Relaxed structures: Im-3m Li(110) on P6/mmm SrAg5(0001)

10 cells of Li(110) on 3 of SrAg5(0001), with [1-13] along [11-20]; the film is strained by +0.4% and −1.6% in the plane and +0.2% along its normal. The learned potential PET-MAD placed the film on the substrate, for up to three pairs of terminations. DFT then relaxed up to 6 Å on each side of the interface, with the rest of the substrate held and the rest of the film rigid, and the same atoms of each slab alone.

The interface (Ag45Li50Sr9), relaxed in r2SCAN+rVV10:
104
Lattice="5.6969 0 0 -2.8484 14.8009 0 0 0 38.4" pbc="T T F"
Ag 2.848 1.652 7.648
Ag -0.002 3.29 7.644
Ag 0 6.586 7.648
Ag 2.846 8.224 7.644
Ag 2.848 11.52 7.648
Ag -0.002 13.158 7.644
Sr 0.002 0.004 7.883
Sr 2.85 4.938 7.883
Sr 0.002 9.872 7.883
Ag 1.424 2.467 9.956
Ag 4.272 2.467 9.956
Ag -0.003 4.931 9.955
Ag -1.424 7.401 9.956
Ag 1.424 7.4 9.956
Ag 2.846 9.865 9.955
Ag -1.425 12.334 9.956
Ag 1.424 12.334 9.956
Ag -0.003 14.799 9.955
Sr 0 0 12.239
Ag 2.848 1.645 12.239
Ag 0 3.289 12.239
Sr 2.848 4.934 12.239
Ag 0 6.578 12.239
Ag 2.848 8.223 12.239
Sr 0 9.867 12.239
Ag 2.848 11.512 12.239
Ag 0 13.156 12.239
Ag 2.85 -0.001 14.523
Ag 1.394 2.455 14.529
Ag 4.24 2.468 14.51
Ag -0.016 4.931 14.511
Ag -1.424 7.399 14.488
Ag 1.424 7.4 14.518
Ag 2.867 9.869 14.511
Ag -1.392 12.334 14.51
Ag 1.455 12.343 14.529
Ag 2.803 1.633 16.799
Ag -0.096 3.284 16.777
Sr 2.773 4.933 16.8
Ag -0.054 6.592 16.766
Ag 2.903 8.206 16.765
Sr 0.077 9.866 16.798
Ag 2.946 11.516 16.777
Ag 0.048 13.164 16.799
Sr 0 0 16.938
Ag -0.037 4.956 19.049
Ag 1.425 7.398 19.032
Ag 2.881 9.842 19.046
Ag 1.189 2.389 19.069
Ag 4.029 2.63 19.084
Ag -1.422 7.401 19.083
Ag -1.176 12.165 19.089
Ag 1.668 12.421 19.066
Ag -0.015 14.798 19.112
Li 2.702 5.017 20.48
Li 0.152 9.762 20.475
Li 4.704 0.728 20.863
Li -1.79 14.01 20.949
Li -0.337 3.514 21.25
Li 0.016 6.627 21.23
Li 2.837 8.156 21.231
Li 2.298 1.966 21.308
Li 3.208 11.25 21.253
Li 0.6 12.786 21.321
Li 3.992 5.848 23.503
Li -1.094 8.879 23.5
Li 0.323 1.416 23.566
Li 1.03 4.425 23.582
Li 1.866 10.302 23.586
Li 2.566 13.305 23.59
Li 0.029 14.77 23.553
Li 3.553 2.926 23.674
Li 1.45 7.358 23.727
Li -0.66 11.803 23.669
Li 4.45 0.677 26.061
Li 1.887 2.157 26.061
Li -0.677 3.637 26.061
Li 2.456 5.117 26.061
Li -0.107 6.598 26.061
Li 3.026 8.078 26.061
Li 0.462 9.558 26.061
Li -2.101 11.038 26.061
Li 1.032 12.518 26.061
Li -1.532 13.998 26.061
Li 0.325 1.409 28.479
Li 3.458 2.889 28.479
Li 0.895 4.369 28.479
Li 4.028 5.849 28.479
Li 1.465 7.33 28.479
Li -1.099 8.81 28.479
Li 2.034 10.29 28.479
Li -0.529 11.77 28.479
Li 2.604 13.25 28.479
Li 0.04 14.73 28.479
Li 4.452 0.675 30.843
Li 1.888 2.155 30.843
Li -0.675 3.635 30.843
Li 2.458 5.115 30.843
Li -0.106 6.595 30.843
Li 3.028 8.075 30.843
Li 0.464 9.555 30.843
Li -2.1 11.035 30.843
Li 1.034 12.515 30.843
Li -1.53 13.995 30.843

The strained slab of Im-3m Li(110) alone (Li50), relaxed in r2SCAN+rVV10:
50
Lattice="5.6969 0 0 -2.8484 14.8009 0 0 0 23.04" pbc="T T F"
Li 4.455 0.673 6.74
Li 1.892 2.154 6.74
Li -0.672 3.634 6.74
Li 2.461 5.114 6.74
Li -0.102 6.594 6.74
Li 3.031 8.074 6.74
Li 0.467 9.554 6.74
Li -2.096 11.034 6.74
Li 1.037 12.514 6.74
Li -1.526 13.994 6.74
Li 0.328 1.41 9.103
Li 3.461 2.89 9.103
Li 0.897 4.37 9.103
Li 4.031 5.851 9.103
Li 1.467 7.331 9.103
Li -1.097 8.811 9.103
Li 2.037 10.291 9.103
Li -0.527 11.771 9.103
Li 2.606 13.251 9.103
Li 0.043 14.731 9.103
Li 4.454 0.675 11.517
Li 1.891 2.155 11.517
Li -0.673 3.635 11.517
Li 2.461 5.115 11.517
Li -0.103 6.595 11.517
Li 3.03 8.075 11.517
Li 0.467 9.555 11.517
Li -2.097 11.036 11.517
Li 1.036 12.515 11.517
Li -1.527 13.996 11.517
Li 0.33 1.407 13.935
Li 3.463 2.887 13.935
Li 0.899 4.367 13.935
Li 4.032 5.847 13.935
Li 1.469 7.327 13.935
Li -1.095 8.807 13.935
Li 2.039 10.287 13.935
Li -0.525 11.767 13.935
Li 2.608 13.248 13.935
Li 0.045 14.727 13.935
Li 4.456 0.672 16.3
Li 1.892 2.152 16.3
Li -0.671 3.632 16.3
Li 2.462 5.112 16.3
Li -0.101 6.593 16.3
Li 3.032 8.073 16.3
Li 0.468 9.553 16.3
Li -2.095 11.033 16.3
Li 1.038 12.513 16.3
Li -1.526 13.993 16.3

The interface (Ag45Li50Sr9), relaxed in r2SCAN+rVV10:
104
Lattice="5.6969 0 0 -2.8484 14.8009 0 0 0 38.4" pbc="T T F"
Ag 2.843 0.004 7.554
Ag 1.418 2.469 7.553
Ag 4.268 2.471 7.553
Ag -0.006 4.938 7.554
Ag 1.419 7.405 7.553
Ag 4.267 7.403 7.553
Ag 2.843 9.872 7.554
Ag -1.429 12.338 7.553
Ag 1.418 12.337 7.553
Sr 0.004 0.002 9.688
Sr 2.852 4.936 9.688
Sr 0.004 9.87 9.688
Ag 2.849 1.65 9.808
Ag 0.004 3.293 9.808
Ag 0.001 6.583 9.808
Ag 2.852 8.226 9.808
Ag 2.849 11.517 9.808
Ag 0.004 13.16 9.808
Ag 2.848 0 12.067
Ag 1.424 2.467 12.067
Ag 4.273 2.467 12.067
Ag 0 4.934 12.067
Ag -1.424 7.4 12.067
Ag 1.424 7.4 12.067
Ag 2.848 9.867 12.067
Ag -1.424 12.334 12.067
Ag 1.424 12.334 12.067
Sr 0.011 -0.001 14.219
Sr 2.849 4.935 14.214
Sr -0.002 9.869 14.219
Ag 0.014 3.287 14.349
Ag 2.856 1.643 14.351
Ag -0.009 6.587 14.354
Ag 2.838 8.226 14.355
Ag 2.857 11.517 14.359
Ag 0.007 13.149 14.36
Ag 1.46 2.471 16.625
Ag 4.306 2.464 16.602
Ag -0.015 4.941 16.617
Ag 1.386 7.416 16.633
Ag 4.231 7.404 16.621
Ag 2.827 9.875 16.638
Ag 1.449 12.338 16.63
Ag 0.054 14.796 16.629
Ag -1.403 12.331 16.654
Sr 0.119 -0.001 18.399
Sr 2.805 4.941 18.398
Sr -0.052 9.874 18.401
Ag 3.014 1.659 19.002
Ag 0.005 3.27 18.979
Ag -0.117 6.589 19.003
Ag 2.757 8.236 19.034
Ag 0.146 13.169 19.045
Ag 2.798 11.507 19.071
Li 0.146 4.849 21.149
Li 2.292 0.262 21.183
Li 5.188 1.888 21.228
Li 2.566 3.162 21.234
Li 3.586 6.598 21.187
Li 0.907 7.76 21.192
Li 3.817 9.394 21.239
Li -1.244 12.231 21.184
Li 1.811 13.47 21.236
Li 1.395 10.759 21.286
Li 4.295 4.118 23.638
Li 1.807 5.578 23.586
Li -0.223 10.007 23.647
Li -2.278 14.494 23.604
Li 3.709 1.127 23.725
Li 1.138 2.623 23.738
Li -0.749 7.084 23.731
Li 2.346 8.554 23.732
Li 2.921 11.526 23.733
Li 0.289 12.959 23.729
Li 2.179 0.41 26.162
Li 5.313 1.89 26.162
Li 2.749 3.37 26.162
Li 0.186 4.85 26.162
Li 3.319 6.33 26.162
Li 0.755 7.811 26.162
Li 3.889 9.291 26.162
Li 1.325 10.771 26.162
Li -1.239 12.251 26.162
Li 1.895 13.731 26.162
Li 3.752 1.142 28.58
Li 1.188 2.622 28.58
Li 4.321 4.102 28.58
Li 1.758 5.582 28.58
Li -0.806 7.062 28.58
Li 2.327 8.542 28.58
Li -0.236 10.023 28.58
Li 2.897 11.503 28.58
Li 0.333 12.983 28.58
Li -2.23 14.463 28.58
Li 2.181 0.407 30.945
Li 5.314 1.887 30.945
Li 2.751 3.368 30.945
Li 0.187 4.848 30.945
Li 3.321 6.328 30.945
Li 0.757 7.808 30.945
Li 3.89 9.288 30.945
Li 1.327 10.768 30.945
Li -1.237 12.248 30.945
Li 1.896 13.728 30.945
